Relaxed structures from a DFT study of an adlayer of cod on Al/Ir-terminated IrAl(110)

They can include metastable forms and reference structures, such as a clean host or a free molecule. Learned potentials proposed many of the starting structures, and made any amorphous part.

A slab (Al56C48H72Ir56), relaxed in rev-vdW-DF2 with the first 56 atoms held:
232
Lattice="14.7277 0 0 -4.9092 12.1497 0 0 0 27.5" pbc="T T F"
Al 3.682 0 6
Al 11.046 0 6
Ir 1.227 0.868 6
Ir 8.591 0.868 6
Al 6.137 1.736 6
Al 13.5 1.736 6
Ir 3.682 2.603 6
Ir 11.046 2.603 6
Al 1.227 3.471 6
Al 8.591 3.471 6
Ir -1.227 4.339 6
Ir 6.137 4.339 6
Al 3.682 5.207 6
Al 11.046 5.207 6
Ir 1.227 6.075 6
Ir 8.591 6.075 6
Al -1.227 6.943 6
Al 6.137 6.943 6
Ir 3.682 7.811 6
Ir 11.046 7.811 6
Al 1.227 8.678 6
Al 8.591 8.678 6
Ir -1.227 9.546 6
Ir 6.137 9.546 6
Al -3.682 10.414 6
Al 3.682 10.414 6
Ir 1.227 11.282 6
Ir 8.591 11.282 6
Al 0 0 8.126
Al 7.364 0 8.126
Ir 4.909 0.868 8.126
Ir 12.273 0.868 8.126
Al 2.455 1.736 8.126
Al 9.819 1.736 8.126
Ir 0 2.603 8.126
Ir 7.364 2.603 8.126
Al 4.909 3.471 8.126
Al 12.273 3.471 8.126
Ir 2.455 4.339 8.126
Ir 9.819 4.339 8.126
Al 0 5.207 8.126
Al 7.364 5.207 8.126
Ir -2.455 6.075 8.126
Ir 4.909 6.075 8.126
Al 2.455 6.943 8.126
Al 9.819 6.943 8.126
Ir 0 7.811 8.126
Ir 7.364 7.811 8.126
Al -2.455 8.678 8.126
Al 4.909 8.678 8.126
Ir 2.455 9.546 8.126
Ir 9.819 9.546 8.126
Al 0 10.414 8.126
Al 7.364 10.414 8.126
Ir -2.455 11.282 8.126
Ir 4.909 11.282 8.126
Ir 1.214 0.86 10.205
Ir 8.578 0.86 10.205
Ir 3.699 2.607 10.214
Ir 11.062 2.607 10.214
Ir -1.212 4.305 10.207
Ir 6.152 4.305 10.207
Ir 1.224 6.089 10.215
Ir 8.588 6.089 10.215
Ir 3.683 7.814 10.192
Ir 11.046 7.814 10.192
Ir -1.208 9.512 10.23
Ir 6.156 9.512 10.23
Ir 1.207 11.317 10.206
Ir 8.571 11.317 10.206
Al 3.675 0.001 10.287
Al 11.038 0.001 10.287
Al 6.138 1.737 10.344
Al 13.502 1.737 10.344
Al 1.23 3.468 10.289
Al 8.594 3.468 10.289
Al 3.695 5.205 10.255
Al 11.059 5.205 10.255
Al -1.224 6.94 10.27
Al 6.14 6.94 10.27
Al 1.226 8.675 10.274
Al 8.59 8.675 10.274
Al -3.693 10.415 10.261
Al 3.67 10.415 10.261
Al 2.442 1.75 12.343
Al 9.805 1.75 12.343
Ir 4.892 6.074 12.258
Ir 12.256 6.074 12.258
Ir 2.446 9.565 12.264
Ir 9.81 9.565 12.264
Ir 0.078 2.702 12.448
Ir 7.442 2.702 12.448
Ir 2.416 4.355 12.388
Ir 9.78 4.355 12.388
Al -0.033 5.246 12.354
Al 7.331 5.246 12.354
Al 2.46 6.948 12.384
Al 9.824 6.948 12.384
Al -2.489 8.715 12.415
Al 4.875 8.715 12.415
Al 0.013 10.408 12.367
Al 7.376 10.408 12.367
Ir -2.461 11.331 12.368
Ir 4.903 11.331 12.368
Al -0.016 0.044 12.457
Al 7.348 0.044 12.457
Ir 4.801 0.81 12.45
Ir 12.165 0.81 12.45
Al 4.906 3.453 12.464
Al 12.269 3.453 12.464
Ir -0.03 7.85 12.59
Ir 7.334 7.85 12.59
C -1.741 11.331 14.446
C 5.623 11.331 14.446
C 4.25 0.256 14.529
C 11.613 0.256 14.529
C 0.89 2.87 14.508
C 8.254 2.87 14.508
C 1.951 3.965 14.495
C 9.315 3.965 14.495
C -0.372 7.035 14.619
C 6.992 7.035 14.619
H 0.117 6.059 14.746
H 7.481 6.059 14.746
C 0.505 8.151 14.744
C 7.869 8.151 14.744
H -1.253 10.363 14.656
H 6.111 10.363 14.656
H 1.369 1.91 14.773
H 8.733 1.91 14.773
H 3.935 3.106 14.84
H 11.299 3.106 14.839
H 1.47 4.891 14.842
H 8.834 4.891 14.842
H -2.439 6.402 14.846
H 4.925 6.402 14.846
H 2.589 7.416 14.762
H 9.953 7.417 14.762
H 3.82 1.181 14.947
H 11.184 1.181 14.947
H 0.958 11.038 15.032
H 8.321 11.038 15.032
H 1.278 0.082 15.084
H 8.642 0.082 15.084
H 6.304 0.584 15.127
H 13.668 0.584 15.127
H 6.225 2.47 15.148
H 13.589 2.47 15.148
H 0.01 9.055 15.113
H 7.374 9.055 15.113
H -3.554 10.487 15.209
H 3.81 10.487 15.209
C 3.219 3.777 15.347
C 10.583 3.777 15.347
H -0.646 4.133 15.349
H 6.718 4.133 15.349
H 3.729 4.753 15.41
H 11.093 4.753 15.41
C -1.694 7.047 15.354
C 5.67 7.047 15.354
C 1.866 7.961 15.397
C 9.23 7.961 15.396
H -2.114 8.069 15.382
H 5.25 8.069 15.382
C -2.964 11.405 15.378
C 4.4 11.405 15.378
C 0.581 12.029 15.353
C 7.945 12.029 15.353
C -0.292 3.095 15.463
C 7.072 3.095 15.463
H 2.327 8.945 15.591
H 9.691 8.945 15.591
H 1.487 6.095 16.4
H 8.852 6.095 16.4
H 2.599 2.181 16.645
H 9.962 2.181 16.645
H -1.025 5.497 16.692
H 6.34 5.497 16.692
C 1.721 7.128 16.695
C 9.085 7.128 16.695
C 3.005 3.196 16.764
C 10.369 3.196 16.764
C -1.469 6.502 16.79
C 5.895 6.502 16.79
C -2.659 11.55 16.889
C 4.704 11.55 16.889
C 0.355 12.023 16.887
C 7.719 12.023 16.887
H 0.487 1.799 17.011
H 7.851 1.799 17.011
C -0.014 2.782 16.961
C 7.35 2.782 16.961
H 2.615 0.418 17.089
H 9.978 0.418 17.089
H 4.702 0.78 17.164
H 12.065 0.781 17.164
H 3.999 3.089 17.235
H 11.363 3.089 17.235
H 2.709 7.088 17.184
H 10.074 7.089 17.184
H -2.457 6.348 17.255
H 4.907 6.348 17.255
C -1.652 10.562 17.374
C 5.712 10.562 17.374
C -0.331 10.78 17.366
C 7.032 10.78 17.366
H -3.611 11.441 17.439
H 3.753 11.441 17.439
H 1.338 12.102 17.379
H 8.702 12.102 17.379
H -0.989 2.648 17.458
H 6.375 2.649 17.458
C 0.774 3.808 17.728
C 8.138 3.808 17.728
C 2.1 3.984 17.654
C 9.464 3.984 17.654
C -0.622 7.329 17.729
C 6.743 7.329 17.729
C 0.698 7.587 17.697
C 8.062 7.587 17.697
H -2.021 9.579 17.682
H 5.342 9.579 17.682
H 0.327 9.964 17.666
H 7.691 9.964 17.666
H 2.558 4.773 18.261
H 9.922 4.773 18.26
H 0.207 4.467 18.392
H 7.571 4.468 18.392
H 1.089 8.195 18.52
H 8.453 8.196 18.519
H -1.168 7.762 18.574
H 6.196 7.762 18.574

A slab (Al56C48H72Ir56), relaxed in rev-vdW-DF2 with the first 56 atoms held:
232
Lattice="14.7277 0 0 -4.9092 12.1497 0 0 0 27.5" pbc="T T F"
Al 3.682 0 6
Al 11.046 0 6
Ir 1.227 0.868 6
Ir 8.591 0.868 6
Al 6.137 1.736 6
Al 13.5 1.736 6
Ir 3.682 2.603 6
Ir 11.046 2.603 6
Al 1.227 3.471 6
Al 8.591 3.471 6
Ir -1.227 4.339 6
Ir 6.137 4.339 6
Al 3.682 5.207 6
Al 11.046 5.207 6
Ir 1.227 6.075 6
Ir 8.591 6.075 6
Al -1.227 6.943 6
Al 6.137 6.943 6
Ir 3.682 7.811 6
Ir 11.046 7.811 6
Al 1.227 8.678 6
Al 8.591 8.678 6
Ir -1.227 9.546 6
Ir 6.137 9.546 6
Al -3.682 10.414 6
Al 3.682 10.414 6
Ir 1.227 11.282 6
Ir 8.591 11.282 6
Al 0 0 8.126
Al 7.364 0 8.126
Ir 4.909 0.868 8.126
Ir 12.273 0.868 8.126
Al 2.455 1.736 8.126
Al 9.819 1.736 8.126
Ir 0 2.603 8.126
Ir 7.364 2.603 8.126
Al 4.909 3.471 8.126
Al 12.273 3.471 8.126
Ir 2.455 4.339 8.126
Ir 9.819 4.339 8.126
Al 0 5.207 8.126
Al 7.364 5.207 8.126
Ir -2.455 6.075 8.126
Ir 4.909 6.075 8.126
Al 2.455 6.943 8.126
Al 9.819 6.943 8.126
Ir 0 7.811 8.126
Ir 7.364 7.811 8.126
Al -2.455 8.678 8.126
Al 4.909 8.678 8.126
Ir 2.455 9.546 8.126
Ir 9.819 9.546 8.126
Al 0 10.414 8.126
Al 7.364 10.414 8.126
Ir -2.455 11.282 8.126
Ir 4.909 11.282 8.126
Ir 1.223 0.851 10.194
Ir 8.596 0.853 10.244
Ir 3.696 2.609 10.217
Ir 11.031 2.637 10.198
Ir -1.22 4.316 10.194
Ir 6.151 4.302 10.212
Ir 1.228 6.092 10.217
Ir 8.58 6.093 10.226
Ir 3.681 7.82 10.192
Ir 11.042 7.816 10.194
Ir -1.203 9.51 10.234
Ir 1.213 11.322 10.213
Ir 8.584 11.28 10.191
Al 3.683 0.001 10.286
Al 11.046 0.004 10.269
Al 13.505 1.738 10.26
Al 1.229 3.469 10.286
Al 8.587 3.474 10.298
Al 3.688 5.201 10.257
Al 11.048 5.213 10.261
Al -1.223 6.943 10.268
Al 6.131 6.939 10.27
Al 1.225 8.678 10.269
Al 8.581 8.67 10.278
Ir 6.137 9.54 10.254
Al -3.692 10.406 10.255
Al 3.685 10.433 10.279
Al 6.131 1.738 10.351
Ir 12.298 0.907 12.254
Al 2.422 1.748 12.335
Al -0.038 5.227 12.337
Ir 4.877 6.055 12.257
Ir 12.256 6.085 12.258
Ir 2.445 9.566 12.257
Ir 9.806 9.553 12.267
Al 0.005 0.026 12.442
Al 7.307 0.064 12.444
Al 9.858 1.754 12.352
Ir 0.035 2.671 12.4
Ir 2.392 4.329 12.406
Ir 9.766 4.35 12.407
Al 7.323 5.246 12.369
Al 2.456 6.939 12.394
Al 9.822 6.943 12.4
Al -2.485 8.714 12.416
Al 4.867 8.679 12.387
Al 0.005 10.4 12.385
Al 7.385 10.457 12.373
Ir -2.473 11.317 12.352
Ir 4.774 0.8 12.473
Ir 7.443 2.693 12.466
Al 4.898 3.442 12.474
Al 12.268 3.499 12.46
Ir -0.027 7.839 12.6
Ir 7.322 7.848 12.584
Ir 4.915 11.34 12.582
C -1.843 11.345 14.446
C 4.07 0.337 14.547
C 0.838 2.749 14.463
C 8.172 2.915 14.539
C 1.815 3.918 14.502
C 9.34 3.902 14.51
C -0.464 7.026 14.621
C 7.019 7.038 14.622
H 1.393 1.818 14.686
H -0.136 5.978 14.701
H 2.389 6.691 14.706
C 0.6 7.966 14.741
C 7.699 8.289 14.729
H -1.288 10.414 14.675
C 4.686 10.709 14.667
C 5.481 11.891 14.693
H 8.539 1.917 14.843
H 11.137 2.689 14.783
H 1.239 4.801 14.821
H 7.663 6.167 14.812
H 3.569 1.249 14.906
H 3.844 3.231 14.933
H 8.99 4.865 14.918
H 5.101 6.036 14.853
H -2.572 6.622 14.941
H 9.837 7.809 14.895
H 5.229 9.778 14.875
H 2.63 10.071 14.948
H 7.588 11.259 14.887
H 9.82 0.632 14.976
H 13.597 2.096 15.019
H 7.053 9.114 15.042
H -3.813 12.11 15.035
H 0.306 8.946 15.137
H 0.792 11.219 15.121
H 6.063 0.787 15.236
H 6.131 2.695 15.222
H 5.057 7.773 15.182
H -3.606 10.376 15.156
C 10.601 3.515 15.293
H -0.848 3.799 15.341
H 6.738 4.332 15.33
H 11.292 4.377 15.276
C 5.676 6.869 15.302
C 1.911 7.472 15.331
C -3.093 11.334 15.346
H 2.942 11.773 15.296
C 5.281 0.041 15.432
H 12.159 0.751 15.415
C -0.38 2.799 15.406
C 3.047 3.817 15.421
C -1.745 7.188 15.41
H 2.644 8.283 15.41
C 9.038 8.332 15.448
C 3.366 10.76 15.392
C 6.83 11.883 15.392
C 7.024 3.28 15.489
H 3.467 4.831 15.54
H -2.051 8.249 15.456
H 9.371 9.378 15.555
H 1.224 5.816 16.517
H 2.536 2.12 16.627
H 9.831 2.091 16.717
C 10.355 3.058 16.747
H -1.115 5.59 16.722
H 8.794 6.562 16.67
C 1.656 6.808 16.706
H 6.465 10.238 16.737
C 2.827 3.165 16.811
C -1.506 6.618 16.84
C 5.909 6.575 16.809
C 8.898 7.646 16.837
C 6.646 11.319 16.83
H 0.455 1.49 16.91
C -0.133 2.423 16.891
H 6.584 5.71 16.874
H 4.207 9.51 16.948
C 3.596 10.43 16.89
C -2.854 11.49 16.867
C 5.017 0 16.962
C 7.312 3.022 16.998
H 2.347 0.377 17.086
H 7.714 1.996 17.086
H 4.39 0.863 17.24
H 11.339 2.869 17.213
H 2.633 6.631 17.187
H 13.614 2.168 17.33
H 3.81 3.134 17.313
H 4.95 6.255 17.252
H -2.485 6.518 17.337
H 9.841 7.791 17.394
H 2.626 10.188 17.353
C -1.809 10.563 17.389
C -0.503 10.858 17.42
H -3.818 11.32 17.381
H 7.604 11.431 17.366
H 5.983 0.143 17.474
H 6.344 3.018 17.526
C 9.569 4.019 17.577
C 6.471 7.716 17.621
C 5.536 11.931 17.641
C 0.518 3.471 17.747
C 1.818 3.795 17.718
C 8.232 4 17.682
C -0.585 7.423 17.726
C 0.752 7.53 17.661
C 7.741 8.156 17.651
H -2.138 9.566 17.691
H 0.195 10.083 17.744
C 4.249 11.546 17.669
H 10.126 4.798 18.111
H 10.723 0.632 18.271
H 7.761 4.756 18.317
H 5.752 8.244 18.257
H 7.956 9.01 18.302
H 3.575 12.122 18.313
H -0.133 4.018 18.438
H 2.173 4.581 18.391
H 1.238 8.182 18.395
H -1.081 7.997 18.515

A slab (Al56C48H72Ir56), relaxed in rev-vdW-DF2 with the first 56 atoms held:
232
Lattice="14.7277 0 0 -4.9092 12.1497 0 0 0 27.5" pbc="T T F"
Al 3.682 0 6
Al 11.046 0 6
Ir 1.227 0.868 6
Ir 8.591 0.868 6
Al 6.137 1.736 6
Al 13.5 1.736 6
Ir 3.682 2.603 6
Ir 11.046 2.603 6
Al 1.227 3.471 6
Al 8.591 3.471 6
Ir -1.227 4.339 6
Ir 6.137 4.339 6
Al 3.682 5.207 6
Al 11.046 5.207 6
Ir 1.227 6.075 6
Ir 8.591 6.075 6
Al -1.227 6.943 6
Al 6.137 6.943 6
Ir 3.682 7.811 6
Ir 11.046 7.811 6
Al 1.227 8.678 6
Al 8.591 8.678 6
Ir -1.227 9.546 6
Ir 6.137 9.546 6
Al -3.682 10.414 6
Al 3.682 10.414 6
Ir 1.227 11.282 6
Ir 8.591 11.282 6
Al 0 0 8.126
Al 7.364 0 8.126
Ir 4.909 0.868 8.126
Ir 12.273 0.868 8.126
Al 2.455 1.736 8.126
Al 9.819 1.736 8.126
Ir 0 2.603 8.126
Ir 7.364 2.603 8.126
Al 4.909 3.471 8.126
Al 12.273 3.471 8.126
Ir 2.455 4.339 8.126
Ir 9.819 4.339 8.126
Al 0 5.207 8.126
Al 7.364 5.207 8.126
Ir -2.455 6.075 8.126
Ir 4.909 6.075 8.126
Al 2.455 6.943 8.126
Al 9.819 6.943 8.126
Ir 0 7.811 8.126
Ir 7.364 7.811 8.126
Al -2.455 8.678 8.126
Al 4.909 8.678 8.126
Ir 2.455 9.546 8.126
Ir 9.819 9.546 8.126
Al 0 10.414 8.126
Al 7.364 10.414 8.126
Ir -2.455 11.282 8.126
Ir 4.909 11.282 8.126
Ir 8.609 0.841 10.201
Ir 1.19 0.911 10.228
Ir 3.723 2.556 10.215
Ir 11.031 2.616 10.239
Ir -1.199 4.281 10.234
Ir 6.151 4.335 10.182
Al 3.691 5.204 10.214
Ir 1.209 6.09 10.176
Al -1.228 6.936 10.247
Ir 3.664 7.833 10.188
Ir 11.049 7.805 10.183
Ir -1.212 9.514 10.192
Ir 6.143 9.533 10.229
Al -3.676 10.421 10.219
Ir 1.223 11.295 10.244
Ir 8.572 11.32 10.215
Al 6.15 1.726 10.281
Al 1.236 3.47 10.279
Al 8.603 3.482 10.28
Al 11.056 5.201 10.265
Ir 8.595 6.079 10.264
Al 6.142 6.955 10.287
Al 1.219 8.679 10.293
Al 8.592 8.685 10.285
Al 3.662 10.4 10.307
Al -1.228 12.14 10.3
Al 6.14 12.147 10.295
Al 13.49 1.725 10.367
Ir 2.511 4.366 12.225
Ir -2.401 6.066 12.236
Ir 4.874 6.068 12.244
Ir 9.898 9.565 12.248
Al 2.473 1.716 12.349
Ir 7.384 2.606 12.269
Ir -2.525 11.263 12.258
Al 9.782 1.755 12.388
Al 12.308 3.42 12.392
Al 4.92 3.504 12.401
Al 7.33 5.185 12.385
Al 0.048 5.252 12.388
Al 2.468 6.896 12.383
Al 9.858 7 12.37
Ir 0.013 7.834 12.391
Al 4.831 8.672 12.39
Ir 2.331 9.476 12.436
Al -0.08 10.438 12.388
Al 7.415 10.367 12.386
Ir 4.937 11.236 12.382
Al 2.485 12.102 12.414
Ir 12.14 0.754 12.475
Ir 4.94 0.896 12.512
Ir 0.071 2.641 12.53
Ir 9.891 4.362 12.528
Ir 7.365 7.801 12.519
Al -2.421 8.681 12.486
Al 9.764 12.147 12.455
C 10.95 0.761 14.434
H 10.246 1.627 14.443
C 4.446 1.734 14.535
C 10.088 5.305 14.537
C 0.691 7.9 14.477
C 7.134 8.747 14.526
C 1.879 8.856 14.519
C 5.145 11.689 14.48
C 0.781 2.189 14.577
C -0.168 3.268 14.628
C 5.179 0.509 14.67
H 8.18 0.559 14.7
H 3.374 1.604 14.736
H 1.803 2.581 14.709
C 9.912 3.897 14.689
H 1.072 6.895 14.717
H 11.529 6.927 14.75
C 7.353 7.339 14.668
H 6.104 9.075 14.723
H 4.504 3.904 14.832
H 1.219 4.92 14.787
H 9.18 5.863 14.752
H 3.498 7.43 14.788
H 8.127 10.675 14.826
H 3.185 10.957 14.85
H 7.78 3.761 14.854
H 5.349 6.551 14.908
H -1.327 11.214 14.907
H 1.338 0.152 15.045
H 6.22 0.653 14.976
H -1.168 2.995 14.967
H 10.823 3.379 15.013
H 8.362 7.156 15.039
H 9.183 9.274 14.963
H 1.585 9.815 14.965
H 5.687 10.857 14.953
H 6.054 3.06 15.064
H 12.177 5.304 15.088
H -1.28 7.407 15.116
H 14.334 0.466 15.154
C 4.969 2.98 15.228
C 11.287 5.949 15.198
H -0.977 9.124 15.167
C 8.166 9.638 15.2
C 3.773 11.83 15.158
C 0.315 4.541 15.301
H -0.455 5.33 15.267
C 3.06 8.296 15.319
C 0.592 0.906 15.359
C 8.665 3.469 15.441
C 6.326 6.519 15.42
C -0.52 8.151 15.391
H 3.861 9.057 15.38
C -0.419 11.552 15.44
H 12.476 1.877 15.468
H 8.603 2.378 15.549
H 6.611 5.456 15.453
C 11.858 0.989 15.64
H 0.247 10.69 15.555
H 12.556 0.147 15.744
H 8.359 5.234 16.62
H 2.058 6.907 16.633
H 3.235 0.601 16.705
H 1.688 3.712 16.743
C 10.969 6.199 16.697
H 10.029 6.774 16.736
C 2.685 7.807 16.742
C 7.911 9.677 16.726
C 3.615 11.978 16.704
H 10.198 1.767 16.786
C 4.668 2.93 16.751
C 0.713 4.226 16.772
C 8.59 4.179 16.818
H 5.63 8.05 16.771
C -0.843 12.05 16.844
H 8.386 0.895 16.95
C 0.758 1.155 16.884
H 3.583 2.771 16.878
C 6.17 7.092 16.86
C -0.326 8.013 16.928
H 6.854 9.953 16.869
C 11.115 1.199 16.987
H 1.75 1.607 17.044
H 2.665 11.493 16.968
H 11.75 6.861 17.1
H -0.039 6.968 17.138
H 8.501 10.512 17.142
H 4.878 3.931 17.165
H 0.876 5.169 17.316
H 3.603 7.486 17.256
H 0.783 0.174 17.387
H 7.734 3.77 17.381
H 5.526 6.411 17.442
H -1.323 8.146 17.381
H -1.242 11.197 17.418
C 5.437 1.898 17.534
C -0.268 2.034 17.541
C -0.282 3.375 17.507
C 8.218 8.433 17.513
C 5.166 0.586 17.598
H 11.738 1.847 17.619
C 10.861 4.986 17.584
C 7.458 7.33 17.602
C 1.969 8.827 17.567
C 0.636 8.938 17.619
C 4.717 11.439 17.563
C 9.834 4.125 17.659
C 5.877 12.088 17.716
H -1.092 3.899 18.025
H 13.676 1.523 18.106
H 6.3 2.265 18.101
H 9.145 8.454 18.097
H 2.58 9.534 18.135
H 4.559 10.49 18.087
H 0.204 9.731 18.237
H 0.911 12.103 18.207
H 11.707 4.813 18.256
H 7.81 6.526 18.256
H 9.904 3.312 18.387
H 6.649 11.672 18.371

A slab (Al56C56H84Ir56), relaxed in rev-vdW-DF2 with the first 56 atoms held:
252
Lattice="14.7277 0 0 -4.9092 12.1497 0 0 0 27.5" pbc="T T F"
Al 3.682 0 6
Al 11.046 0 6
Ir 1.227 0.868 6
Ir 8.591 0.868 6
Al 6.137 1.736 6
Al 13.5 1.736 6
Ir 3.682 2.603 6
Ir 11.046 2.603 6
Al 1.227 3.471 6
Al 8.591 3.471 6
Ir -1.227 4.339 6
Ir 6.137 4.339 6
Al 3.682 5.207 6
Al 11.046 5.207 6
Ir 1.227 6.075 6
Ir 8.591 6.075 6
Al -1.227 6.943 6
Al 6.137 6.943 6
Ir 3.682 7.811 6
Ir 11.046 7.811 6
Al 1.227 8.678 6
Al 8.591 8.678 6
Ir -1.227 9.546 6
Ir 6.137 9.546 6
Al -3.682 10.414 6
Al 3.682 10.414 6
Ir 1.227 11.282 6
Ir 8.591 11.282 6
Al 0 0 8.126
Al 7.364 0 8.126
Ir 4.909 0.868 8.126
Ir 12.273 0.868 8.126
Al 2.455 1.736 8.126
Al 9.819 1.736 8.126
Ir 0 2.603 8.126
Ir 7.364 2.603 8.126
Al 4.909 3.471 8.126
Al 12.273 3.471 8.126
Ir 2.455 4.339 8.126
Ir 9.819 4.339 8.126
Al 0 5.207 8.126
Al 7.364 5.207 8.126
Ir -2.455 6.075 8.126
Ir 4.909 6.075 8.126
Al 2.455 6.943 8.126
Al 9.819 6.943 8.126
Ir 0 7.811 8.126
Ir 7.364 7.811 8.126
Al -2.455 8.678 8.126
Al 4.909 8.678 8.126
Ir 2.455 9.546 8.126
Ir 9.819 9.546 8.126
Al 0 10.414 8.126
Al 7.364 10.414 8.126
Ir -2.455 11.282 8.126
Ir 4.909 11.282 8.126
Ir 1.221 0.847 10.242
Ir 8.556 0.898 10.223
Ir 3.662 2.621 10.183
Ir 11.08 2.564 10.236
Ir -1.232 4.346 10.238
Ir 6.175 4.297 10.223
Al 3.697 5.215 10.235
Ir 1.245 6.051 10.183
Ir 8.564 6.117 10.223
Al -1.219 6.948 10.241
Ir 3.66 7.847 10.222
Ir 11.076 7.784 10.213
Ir 6.183 9.509 10.219
Ir -1.258 9.593 10.228
Ir 1.254 11.235 10.247
Al 6.126 1.727 10.261
Al 13.504 1.744 10.345
Al 1.22 3.464 10.286
Al 8.596 3.467 10.263
Al 11.057 5.212 10.257
Al 6.145 6.944 10.266
Al 1.231 8.678 10.273
Al 8.595 8.677 10.276
Al -3.69 10.419 10.271
Al 3.681 10.403 10.264
Ir 8.559 11.331 10.251
Al -1.245 12.141 10.258
Al 6.127 12.147 10.264
Ir 4.863 0.837 12.238
Ir 9.827 4.358 12.234
Ir 4.912 6.06 12.235
Ir 0.006 7.802 12.237
Ir 4.908 11.24 12.245
Al 4.856 3.47 12.346
Al 4.934 8.67 12.346
Ir 9.817 9.538 12.26
Al 14.69 0.043 12.389
Al 2.486 1.708 12.355
Al 9.765 1.753 12.352
Al 12.347 3.474 12.381
Ir 2.453 4.331 12.368
Al 0.016 5.244 12.374
Al 7.378 5.173 12.386
Al 2.449 6.898 12.368
Al 9.821 6.955 12.368
Al -2.447 8.673 12.374
Al -0.003 10.38 12.425
Al 7.371 10.391 12.414
Al 2.476 12.11 12.386
Ir 12.167 0.846 12.522
Ir 7.309 2.546 12.521
Ir 0.123 2.696 12.485
Ir 2.491 9.525 12.53
Ir -2.427 6.078 12.556
Ir 7.364 7.774 12.613
Ir -2.472 11.231 12.633
C 11.112 1.511 14.379
H 0.273 0.712 14.549
H 10.092 1.095 14.513
C 2.069 4.069 14.478
C 3.027 8.629 14.518
H 4.995 1.191 14.574
C 7.092 1.695 14.554
C 1.012 2.987 14.564
C 6.958 3.118 14.616
H 10.645 3.598 14.578
C 11.83 5.868 14.644
H 4.953 6.632 14.643
C -2.059 7.015 14.579
C -3.436 11.049 14.617
C 12.129 0.545 14.675
C 7.091 6.993 14.663
H 1.383 7.295 14.708
H -2.599 7.966 14.714
C 7.305 8.402 14.736
H 4.116 8.64 14.702
C 2.432 9.922 14.691
H 1.537 2.054 14.839
H 5.929 3.46 14.78
H 1.634 5.018 14.832
H 10.052 6.985 14.763
C -2.081 11.455 14.805
H 8.062 1.353 14.934
H 4.135 4.457 14.858
H 9.79 5.257 14.943
H 6.4 8.996 14.908
H -3.616 9.993 14.855
H 6.049 10.923 14.924
H 2.979 0.377 14.993
H 12.311 3.153 14.978
H 12.329 4.988 15.048
H 2.943 6.52 14.965
H 7.989 6.453 14.965
H 1.39 9.879 15.015
H 9.226 11.396 14.966
H 1.121 11.99 15.017
C 5.921 0.922 15.127
H 13.03 1.015 15.07
H 3.679 2.763 15.065
C 11.266 2.834 15.075
H -0.139 6.152 15.078
H 4.3 10.855 15.114
C -4.555 11.918 15.116
H -0.705 4.083 15.217
C 10.466 6.07 15.22
C 2.365 7.436 15.17
H 8.934 3.399 15.307
C 3.358 3.8 15.274
H 8 4.88 15.296
H 5.909 5.306 15.288
C 5.837 6.399 15.266
C -0.811 6.947 15.432
H -0.261 7.895 15.39
H 8.924 9.749 15.373
C 7.945 3.814 15.51
C 3.289 10.84 15.542
C 6.791 11.506 15.49
C -0.064 3.277 15.609
H 9.227 8.072 15.646
H -1.517 9.55 15.638
H -0.193 10.725 15.635
H 2.944 11.871 15.571
H -0.716 2.404 15.737
C 8.434 8.816 15.661
H 7.64 10.858 15.683
C -1.277 10.614 15.77
C 0.553 0.175 16.585
H 1.415 0.857 16.605
C 5.726 1.312 16.617
H 9.929 2.144 16.601
H 5.308 2.329 16.63
C 10.872 2.711 16.566
H 5.33 7.994 16.622
H 10.111 0.244 16.654
C 5.586 6.923 16.702
C 2.204 7.54 16.717
C 3.36 4.042 16.806
C 10.507 6.221 16.762
C 6.179 11.926 16.849
H 14.408 0.763 16.901
H 0.859 4.758 16.872
H -1.633 5.599 16.911
C -1.218 6.618 16.895
C 7.602 3.68 17.016
H 10.627 3.705 16.955
C 0.405 3.765 17.012
H 2.914 5.032 16.99
H 1.718 6.607 17.04
H 4.012 9.443 17.049
C 3.333 10.31 17.006
H 4.97 0.653 17.052
H 6.557 4.011 17.15
H 4.413 4.133 17.124
H 9.474 6.17 17.134
H 4.7 6.405 17.091
C 7.875 8.918 17.109
H 6.893 9.411 17.057
H 3.336 0.017 17.241
H 11.034 5.344 17.169
H 3.204 7.528 17.168
C -1.614 11.064 17.229
C 11.18 7.445 17.31
C 1.454 8.697 17.315
C -2.221 7.587 17.421
H 5.979 11.024 17.444
C 6.949 1.29 17.485
C 11.86 2.051 17.482
H -0.325 6.6 17.535
C 1.981 9.911 17.505
C 11.94 0.723 17.635
H -0.503 3.924 17.616
H 8.222 4.409 17.559
C -4.119 11.234 17.577
C 7.773 2.331 17.656
C 2.687 3.024 17.677
C 6.698 6.767 17.696
H 10.541 8.26 17.659
H 0.437 8.516 17.667
H 8.524 9.588 17.689
H 3.765 11.084 17.654
C 1.357 2.909 17.781
C -2.932 10.678 17.846
C 7.703 7.635 17.869
H -1.82 8.5 17.861
H -0.804 10.714 17.889
H 7.16 0.376 18.041
H 1.368 10.678 17.987
H 12.521 2.7 18.066
H 9.75 10.906 18.17
H 12.663 0.3 18.34
H 8.614 2.214 18.347
H 3.328 2.36 18.266
H 6.656 5.89 18.346
H 0.939 2.158 18.458
H -2.901 9.932 18.644
H 8.437 7.424 18.653
